Relaxed structures from a DFT study of perovskite SrTiO3 with 1 Zr for Ti in 4 formula units; (001) film at -3% biaxial strain

They can include metastable forms, forms that only their symmetry keeps from distorting, and reference structures, such as a clean host or a free molecule. Many lattices were held, and may come from another functional. Learned potentials proposed many of the starting structures, and made any amorphous part.

A crystal, started in the perovskite structure (Sr4Ti3ZrO12), relaxed in PBEsol while clamped as a (001) film:
{"group": "P4", "cell": {"a": 5.415, "c": 8.154}, "sites": [["O", "1a", 0, 0, 0.0077], ["O", "1a", 0, 0, 0.4919], ["O", "1b", 0.5, 0.5, 0.0078], ["O", "1b", 0.5, 0.5, 0.5011], ["O", "4d", 0.1985, 0.3196, 0.7516], ["O", "4d", 0.2207, 0.7205, 0.251], ["Sr", "2c", 0, 0.5, 0.0031], ["Sr", "2c", 0, 0.5, 0.4855], ["Ti", "1a", 0, 0, 0.2462], ["Ti", "1b", 0.5, 0.5, 0.2332], ["Ti", "1b", 0.5, 0.5, 0.7293], ["Zr", "1a", 0, 0, 0.7462]]}

A crystal, started in the perovskite structure (Sr4Ti3ZrO12), relaxed in r2SCAN+rVV10 while clamped as a (001) film:
{"group": "P4", "cell": {"a": 5.423, "c": 8.167}, "sites": [["O", "1a", 0, 0, 0.0078], ["O", "1a", 0, 0, 0.4915], ["O", "1b", 0.5, 0.5, 0.0081], ["O", "1b", 0.5, 0.5, 0.5013], ["O", "4d", 0.1999, 0.3184, 0.7514], ["O", "4d", 0.2248, 0.7245, 0.2509], ["Sr", "2c", 0, 0.5, 0.0035], ["Sr", "2c", 0, 0.5, 0.4852], ["Ti", "1a", 0, 0, 0.2464], ["Ti", "1b", 0.5, 0.5, 0.2335], ["Ti", "1b", 0.5, 0.5, 0.7298], ["Zr", "1a", 0, 0, 0.7463]]}

A crystal, started in the perovskite structure (Sr4Ti3ZrO12), relaxed in LDA while clamped as a (001) film:
{"group": "P4", "cell": {"a": 5.361, "c": 8.078}, "sites": [["O", "1a", 0, 0, 0.0075], ["O", "1a", 0, 0, 0.4913], ["O", "1b", 0.5, 0.5, 0.0061], ["O", "1b", 0.5, 0.5, 0.5], ["O", "4d", 0.1957, 0.3228, 0.7512], ["O", "4d", 0.2185, 0.7182, 0.2507], ["Sr", "2c", 0, 0.5, 0.0041], ["Sr", "2c", 0, 0.5, 0.486], ["Ti", "1a", 0, 0, 0.2468], ["Ti", "1b", 0.5, 0.5, 0.2342], ["Ti", "1b", 0.5, 0.5, 0.7308], ["Zr", "1a", 0, 0, 0.7467]]}
